Computed properties of SrHgC2O6 (R-3)

This crystal was derived from SrZnC2O6 (R-3; itself a constructed crystal) by replacing Zn by Hg.

How was it computed?
HSE06: hybrid DFT (VASP), gave the structure
r2SCAN: meta-GGA DFT (VASP), relaxed for itself
MACE-MPA-0: machine-learned potential, relaxed for itself

Computing times, on virtual CPUs of a shared Intel Xeon server
Method | k-points | One run
HSE06 (VASP) | 3×3×3 | 11 min on 2 CPUs
r2SCAN (VASP) | 7×7×7 | 3.5 min on 4 CPUs
mBJ (VASP) | 7×7×7 | 7.7 min on 1 CPU
mBEEF (VASP) | 7×7×7 | 7.2 min on 2 CPUs
DD-RSH-CAM (VASP) | 4×4×4 | 6.1 min on 16 CPUs
HSE06+BSE (VASP) | 6×6×6 | 23 min on 16 CPUs
MACE-MPA-0 | n/a | under 1 s on 1 CPU
One run is the wall time to compute the 10-atom cell from scratch, at fixed geometry with those k-points, plus any analysis of its bands, orbitals and charges, which differs between methods. One run of DD-RSH-CAM (VASP) leaves out the run for its permittivity. Semilocal runs correct the energies, forces and stresses of HSE06 (VASP) for a coarse k-mesh, and a single run's time leaves them out. The time of a method with +BSE in its name includes its semilocal bands and screening, but not the run whose gap it borrows.

Spin-orbit coupling is left out of the properties listed below, though the crystal holds Hg. The formation energy's elemental references include diamond-cubic C. The HSE06 k-mesh is coarse, which can put its gap about 0.05 eV off.

Where are the atoms?
data_SrHgC2O6
_symmetry_space_group_name_H-M 'R-3'
_symmetry_Int_Tables_number 148
_cell_length_a 5.136
_cell_length_b 5.136
_cell_length_c 17.681
_cell_angle_alpha 90
_cell_angle_beta 90
_cell_angle_gamma 120
loop_
_atom_site_label
_atom_site_fract_x
_atom_site_fract_y
_atom_site_fract_z
C1 0 0 0.245
O1 0.011 0.2556 0.2463
Hg1 0 0 0.5
Sr1 0 0 0

What is known of its stability?
At 0 K, PBEsol in the program VASP finds no imaginary vibration at the zone centre, though r2SCAN finds a vibration that is very soft or unstable.

What does the calculation predict?
Band gap (eV): HSE06 gives 3.73, r2SCAN gives 2.49
Formation energy (eV/atom): HSE06 gives −1.678, r2SCAN gives −1.739, MACE-MPA-0 gives −1.764
Volume per atom (Å³): HSE06 gives 13.46, r2SCAN gives 13.41, MACE-MPA-0 gives 13.86
Bulk modulus (GPa): MACE-MPA-0 gives 71

In HSE06 the gap is indirect. The hybrid DD-RSH-CAM in the program VASP disagrees on the band gap, giving 5.75 eV. Excitons were added by the Bethe-Salpeter equation (HSE06+BSE, in VASP), on r2SCAN bands moved rigidly to the gap of HSE06. In tests, such excitons' binding energies lay 10 to 90% above those of published calculations. The ions are held still. In a polar crystal their screening weakens the real binding, at times severalfold if it is well under 1 eV. The equation's k-mesh and limited bands can put its refractive index 5% off, or 10% near the absorption edge. HSE06's gap is often 1 to 3 eV too narrow in a wide-gap crystal, and about 1 eV in a thin film, which puts the excitons too low by as much, and an index up to 15% too high. In HSE06+BSE, the lowest direct exciton's binding energy is 1.24 eV, the lowest bright exciton's energy is 3.83 eV and the mean refractive index at 589 nm is 1.88. The binding energy counts from the smallest direct gap, and that exciton is dark or weak.